Relaxed structures: TiIr2

Films of TiIr2 with (010) faces were cut to different thicknesses. Each has the bulk's composition, and bare surfaces. The in-plane lattice was held at the bulk's, and all atoms relaxed.

The (010) surface of TiIr2 (Cmmm), 5.9 Å film, relaxed in r2SCAN (VASP):
6
Lattice="3.7889 0 0 0 3.8751 0 0 0 16.9234" pbc="T T F"
Ti 0 0 6.614
Ir 1.894 1.938 6.552
Ir 1.894 0 8.462
Ir 0 1.938 8.462
Ti 0 0 10.31
Ir 1.894 1.938 10.371

The (010) surface of TiIr2 (Cmmm), 5.9 Å film, relaxed in PBEsol (VASP):
6
Lattice="3.7773 0 0 0 3.8451 0 0 0 16.9234" pbc="T T F"
Ti 0 0 6.619
Ir 1.889 1.923 6.569
Ir 1.889 0 8.462
Ir 0 1.923 8.462
Ti 0 0 10.305
Ir 1.889 1.923 10.354

The (010) surface of TiIr2 (Cmmm), 11.8 Å film, relaxed in r2SCAN (VASP):
12
Lattice="3.7889 0 0 0 3.8751 0 0 0 22.833" pbc="T T F"
Ir 1.894 1.938 6.523
Ti 0 0 6.613
Ir 1.894 0 8.443
Ir 0 1.938 8.431
Ti 0 0 10.315
Ir 1.894 1.938 10.408
Ir 1.894 0 12.425
Ti 0 1.938 12.518
Ir 0 0 14.402
Ir 1.894 1.938 14.39
Ti 0 1.938 16.22
Ir 1.894 0 16.31

The (010) surface of TiIr2 (Cmmm), 11.8 Å film, relaxed in PBEsol (VASP):
12
Lattice="3.7773 0 0 0 3.8451 0 0 0 22.833" pbc="T T F"
Ti 0 0 6.637
Ir 1.889 1.923 6.561
Ir 1.889 0 8.464
Ir 0 1.923 8.457
Ti 0 0 10.327
Ir 1.889 1.923 10.416
Ir 1.889 0 12.417
Ti 0 1.923 12.506
Ir 0 0 14.376
Ir 1.889 1.923 14.369
Ti 0 1.923 16.196
Ir 1.889 0 16.272

The (010) surface of TiIr2 (Cmmm), 17.7 Å film, relaxed in r2SCAN (VASP):
18
Lattice="3.7889 0 0 0 3.8751 0 0 0 28.7427" pbc="T T F"
Ir 1.894 1.938 6.496
Ti 0 0 6.59
Ir 1.894 0 8.416
Ir 0 1.938 8.407
Ti 0 0 10.295
Ir 1.894 1.938 10.382
Ir 1.894 0 12.39
Ti 0 1.938 12.52
Ir 0 0 14.371
Ir 1.894 1.938 14.371
Ti 0 1.938 16.223
Ir 1.894 0 16.353
Ti 0 0 18.448
Ir 1.894 1.938 18.361
Ir 1.894 0 20.327
Ir 0 1.938 20.336
Ti 0 0 22.153
Ir 1.894 1.938 22.246

The (010) surface of TiIr2 (Cmmm), 17.7 Å film, relaxed in PBEsol (VASP):
18
Lattice="3.7773 0 0 0 3.8451 0 0 0 28.7427" pbc="T T F"
Ti 0 0 6.637
Ir 1.889 1.923 6.559
Ir 1.889 0 8.46
Ir 0 1.923 8.456
Ti 0 0 10.327
Ir 1.889 1.923 10.413
Ir 1.889 0 12.406
Ti 0 1.923 12.527
Ir 0 0 14.371
Ir 1.889 1.923 14.371
Ti 0 1.923 16.216
Ir 1.889 0 16.337
Ir 1.889 1.923 18.33
Ti 0 0 18.416
Ir 1.889 0 20.283
Ir 0 1.923 20.287
Ti 0 0 22.105
Ir 1.889 1.923 22.184
